Relaxed crystal structures

Sr7CaIr2O12 (R32), relaxed in r2SCAN:
{"group": "R32", "cell": {"a": 9.754, "c": 11.656}, "sites": [["Sr", "3a", 0, 0, 0], ["Sr", "9d", 0.3655, 0, 0], ["Sr", "9e", 0.6366, 0, 0.5], ["Ca", "3b", 0, 0, 0.5], ["Ir", "6c", 0, 0, 0.2536], ["O", "18f", 0.0251, 0.8442, 0.6434], ["O", "18f", 0.0255, 0.1833, 0.152]]}

SrCaMg4BiSb3 (P3m1), relaxed in r2SCAN:
{"group": "P3m1", "cell": {"a": 4.715, "c": 15.493}, "sites": [["Ca", "1a", 0, 0, 0], ["Sb", "1b", "1/3", "2/3", 0.1192], ["Mg", "1c", "2/3", "1/3", 0.1784], ["Mg", "1b", "1/3", "2/3", 0.3068], ["Bi", "1c", "2/3", "1/3", 0.3702], ["Sr", "1a", 0, 0, 0.5034], ["Sb", "1b", "1/3", "2/3", 0.6346], ["Mg", "1c", "2/3", "1/3", 0.693], ["Mg", "1b", "1/3", "2/3", 0.8219], ["Sb", "1c", "2/3", "1/3", 0.8807]]}

SrCaMg4BiSb3 (P21/m), relaxed in r2SCAN:
{"group": "P2_1/m", "cell": {"a": 11.513, "b": 4.575, "c": 11.782, "beta": 97.24}, "sites": [["Sr", "2e", 0.2403, 0.25, 0.3458], ["Ca", "2e", 0.8138, 0.25, 0.1709], ["Mg", "2e", 0.0391, 0.25, 0.6037], ["Mg", "2e", 0.5642, 0.25, 0.9125], ["Mg", "2e", 0.1045, 0.25, 0.0464], ["Mg", "2e", 0.5801, 0.25, 0.4277], ["Bi", "2e", 0.5416, 0.25, 0.6697], ["Sb", "2e", 0.9571, 0.25, 0.8252], ["Sb", "2e", 0.327, 0.25, -0.0249], ["Sb", "2e", 0.8309, 0.25, 0.4409]]}
